Relaxed surfaces of HfC4Al4 (P63mc)

Miller indices refer to the conventional cell with roughly a = 3.3 Å, c = 21.9 Å. A slab's termination, or an adsorbate's site, needn't be the most stable one. Unless it was free, the lattice is the bulk crystal's, which may come from another functional.

A (0001) slab (8 Al, 8 C and 2 Hf atoms), relaxed in r2SCAN with the first 10 atoms held:
18
Lattice="3.3306 0 0 -1.6653 2.8844 0 0 0 35.084" pbc="T T F"
Hf 1.665 0.961 12.047
C 0 1.923 13.379
Al 0 0 14.344
C 0 0 16.268
Al 1.665 0.961 16.631
Al 0 0 18.452
C 1.665 0.961 18.775
Al 1.665 0.961 20.702
C 0 0 21.635
Hf 0 1.923 23
Al 0 0 7.581
C 0 1.923 7.793
Al 0 1.923 9.745
C 0 0 10.686
C 1.665 0.961 24.343
Al 0 0 25.298
C 0 0 27.26
Al 0 1.923 27.505

A (10-10) slab (32 Al, 32 C and 8 Hf atoms), relaxed in r2SCAN:
72
Lattice="3.3306 0 0 0 21.905 0 0 0 28.4606" pbc="T T F"
C 0 17.741 7.499
Al 0 15.802 7.611
Al 0 19.627 7.729
C 1.665 15.096 8.285
Al 1.665 17.665 8.465
C 1.665 20.466 8.534
Al 1.665 13.236 8.783
C 0 12.315 9.496
Hf 0 21.814 9.581
Al 1.665 15.612 10.316
C 1.665 1.214 10.385
C 1.665 17.677 10.431
Hf 1.665 11.001 10.541
Al 1.665 19.605 10.498
Al 0 2.338 11.011
C 0 4.21 11.281
Al 0 6.133 11.334
C 0 15.214 11.309
C 0 9.708 11.402
Al 0 13.28 11.397
Al 0 17.355 11.414
C 0 20.519 11.374
C 1.665 6.739 12.1
Al 1.665 4.397 12.249
Al 1.665 8.679 12.184
C 1.665 12.321 12.314
Hf 1.665 0.112 12.365
C 0 1.331 13.292
Hf 0 10.894 13.301
Al 0 15.554 13.284
Al 0 19.615 13.297
C 0 17.676 13.368
Al 1.665 6.387 14.095
C 1.665 4.22 14.214
C 1.665 9.577 14.222
Al 1.665 13.244 14.204
C 1.665 15.173 14.247
C 1.665 20.53 14.239
Al 1.665 2.291 14.256
Al 1.665 17.34 14.366
C 0 6.724 15.092
Al 0 4.602 15.176
Al 0 8.663 15.163
C 0 12.284 15.169
Hf 0 21.846 15.159
C 1.665 1.368 16.146
Hf 1.665 11.065 16.096
Al 1.665 15.349 16.212
Al 1.665 19.632 16.277
C 1.665 17.692 16.36
Al 0 6.402 17.046
Al 0 2.327 17.064
C 0 9.566 17.087
Al 0 17.086 17.127
C 0 20.66 17.059
C 0 4.262 17.152
C 0 15.162 17.18
Al 0 13.29 17.45
Hf 1.665 0.049 17.92
C 1.665 6.724 18.029
Al 1.665 8.652 17.963
Al 1.665 4.66 18.144
C 1.665 12.167 18.075
Hf 0 10.861 18.88
C 0 1.362 18.964
Al 1.665 2.283 19.678
C 1.665 9.513 19.927
Al 1.665 6.712 19.995
C 1.665 4.144 20.176
Al 0 8.675 20.731
Al 0 4.85 20.849
C 0 6.789 20.961

A (20-21) slab (64 Al, 64 C and 16 Hf atoms), relaxed in r2SCAN with the first 77 atoms held:
144
Lattice="3.3306 0 0 1.6653 43.9048 0 0 0 29.4184" pbc="T T F"
C 1.665 6.279 11.718
Al 1.665 8.202 11.845
Al 1.665 37.053 11.817
Al 3.331 23.779 11.907
C 3.331 25.698 12.033
C 1.665 39.192 11.958
C 1.665 11.824 12.083
Al 1.665 41.115 12.085
Al 3.331 27.878 12.177
C 3.331 0.832 12.323
C 3.331 31.054 12.386
Al 3.331 34.707 12.626
Hf 1.665 21.424 12.715
C 3.331 36.627 12.753
Al 3.331 38.807 12.896
Hf 3.331 10.432 12.955
Al 1.665 25.998 13.016
C 3.331 41.983 13.105
C 1.665 28.137 13.157
Al 1.665 1.731 13.346
Al 3.331 15.006 13.256
Al 1.665 30.06 13.284
C 3.331 17.145 13.397
C 1.665 3.651 13.472
Al 3.331 19.068 13.524
C 1.665 33.681 13.522
Al 1.665 5.831 13.616
C 1.665 9.007 13.825
C 3.331 22.689 13.762
Al 1.665 12.66 14.065
C 1.665 14.58 14.192
Hf 1.665 43.282 14.154
Al 1.665 16.76 14.335
Hf 3.331 32.29 14.394
Al 3.331 3.951 14.456
C 1.665 19.936 14.544
C 3.331 6.089 14.596
Al 3.331 8.012 14.723
Al 3.331 36.864 14.695
Al 1.665 23.589 14.785
C 3.331 39.002 14.836
C 1.665 25.509 14.911
C 3.331 11.634 14.961
Al 3.331 40.925 14.963
Al 1.665 27.689 15.055
C 1.665 0.642 15.201
C 1.665 30.865 15.264
Al 1.665 34.518 15.505
Hf 3.331 21.234 15.594
C 1.665 36.437 15.631
Hf 1.665 10.242 15.833
Al 1.665 38.618 15.774
Al 3.331 25.809 15.895
C 3.331 27.947 16.035
C 1.665 41.793 15.984
Al 1.665 14.817 16.135
Al 3.331 1.542 16.224
Al 3.331 29.87 16.162
C 1.665 16.955 16.275
C 3.331 3.461 16.35
Al 1.665 18.878 16.402
C 3.331 33.492 16.401
Al 3.331 5.642 16.494
C 1.665 22.5 16.64
C 3.331 8.817 16.703
Al 3.331 12.471 16.944
Hf 3.331 43.092 17.033
C 3.331 14.39 17.07
Al 3.331 16.57 17.214
Al 1.665 3.761 17.334
Hf 1.665 32.1 17.272
C 3.331 19.746 17.423
C 1.665 5.9 17.475
Al 1.665 7.823 17.601
Al 1.665 36.674 17.574
Al 3.331 23.4 17.663
C 1.665 38.813 17.714
Al 3.331 15.627 7.589
C 3.331 17.584 7.604
Al 3.331 19.462 7.991
C 1.665 14.865 8.214
Al 1.665 17.427 8.549
Al 1.665 12.965 8.604
Hf 1.665 43.598 8.661
C 1.665 20.263 8.836
Al 3.331 37.428 9.084
C 3.331 39.363 9.065
Al 3.331 41.288 9.051
C 3.331 11.998 9.259
C 1.665 0.885 9.448
C 1.665 36.693 9.736
Hf 3.331 21.581 9.989
Al 1.665 39.228 10.009
Al 1.665 34.802 10.055
Hf 1.665 10.59 10.225
C 1.665 42.127 10.228
Al 3.331 1.981 10.275
Al 1.665 15.249 10.272
C 1.665 17.315 10.505
C 3.331 3.863 10.577
Al 1.665 19.241 10.69
C 3.331 33.828 10.703
Al 3.331 5.787 10.844
C 1.665 22.736 10.949
C 3.331 9.27 11.027
Al 3.331 12.854 11.198
C 3.331 14.792 11.248
Hf 3.331 43.494 11.372
Al 3.331 16.924 11.453
Al 1.665 4.009 11.56
Hf 1.665 32.429 11.648
C 3.331 20.088 11.668
C 1.665 11.33 17.758
C 3.331 25.326 17.859
Al 3.331 27.471 17.935
C 3.331 0.55 18.01
Al 1.665 40.748 17.967
C 3.331 30.635 18.15
Hf 1.665 21.014 18.337
C 3.331 36.312 18.537
C 3.331 41.523 18.484
Hf 3.331 10.06 18.564
Al 3.331 34.384 18.6
Al 3.331 38.278 18.561
Al 1.665 1.362 18.818
Al 1.665 25.653 18.888
C 1.665 27.728 18.928
Al 1.665 29.662 18.999
C 1.665 33.187 19.261
C 1.665 3.205 19.385
Al 1.665 5.67 19.417
C 1.665 8.603 19.54
C 3.331 22.286 19.464
Hf 3.331 31.876 20.017
Al 3.331 3.827 20.143
Al 3.331 7.67 20.248
Al 1.665 23.164 20.243
C 3.331 5.761 20.381
C 1.665 24.992 20.875
Al 1.665 27.588 20.882
C 1.665 30.416 20.98
Al 3.331 25.668 21.594
Al 3.331 29.517 21.716
C 3.331 27.606 21.841

A (10-11) slab (32 Al, 32 C and 8 Hf atoms), relaxed in r2SCAN with the first 28 atoms held:
72
Lattice="3.3306 0 0 1.6653 22.0941 0 0 0 27.5687" pbc="T T F"
C 1.665 0.701 11.487
Al 3.331 8.087 11.49
Al 1.665 16.841 11.673
C 3.331 11.685 11.963
C 1.665 19.996 12.088
Al 3.331 1.532 12.566
Hf 1.665 10.239 12.743
C 3.331 3.439 12.817
Al 3.331 5.605 13.102
Hf 3.331 21.224 13.219
Al 1.665 14.784 13.341
C 3.331 8.761 13.518
C 1.665 16.909 13.621
Al 1.665 3.675 13.818
Al 1.665 18.82 13.873
Al 3.331 12.391 13.996
C 1.665 5.799 14.098
C 3.331 14.298 14.247
C 3.331 0.324 14.346
Al 1.665 7.71 14.349
Al 3.331 16.464 14.532
C 1.665 11.308 14.823
C 3.331 19.62 14.948
Al 1.665 1.156 15.426
Hf 3.331 9.863 15.603
C 1.665 3.063 15.677
Al 1.665 5.229 15.962
Hf 1.665 20.847 16.079
Al 1.665 15.744 7.74
Hf 3.331 21.914 7.752
C 1.665 17.68 7.864
Al 1.665 19.596 7.988
C 3.331 14.951 8.313
C 3.331 0.946 8.621
Al 3.331 13.039 8.572
Al 3.331 17.511 8.802
C 1.665 12.031 9.163
C 3.331 20.342 9.222
Al 1.665 1.977 9.525
C 1.665 3.827 9.933
Hf 3.331 10.574 10.032
Al 1.665 5.736 10.259
Al 3.331 15.231 10.379
Hf 1.665 21.622 10.451
C 3.331 17.3 10.742
C 1.665 9.207 10.754
Al 3.331 3.934 10.925
Al 3.331 19.219 11.03
C 3.331 6.181 11.134
Al 1.665 12.777 11.15
C 1.665 14.712 11.324
Al 3.331 14.267 16.208
C 1.665 8.332 16.382
C 3.331 16.431 16.566
Al 3.331 3.327 16.734
Al 3.331 18.372 16.883
C 3.331 5.391 16.963
C 1.665 0.043 17.142
Al 1.665 11.979 17.084
C 1.665 13.884 17.148
Al 3.331 7.31 17.17
Al 1.665 15.818 17.321
C 1.665 19.162 17.389
C 3.331 10.78 17.664
Al 3.331 0.803 17.998
Hf 1.665 9.423 18.336
C 3.331 2.593 18.712
Al 3.331 5.073 18.901
C 3.331 7.931 19.196
Al 1.665 3.164 19.503
C 1.665 5.072 19.869
Al 1.665 6.974 19.865
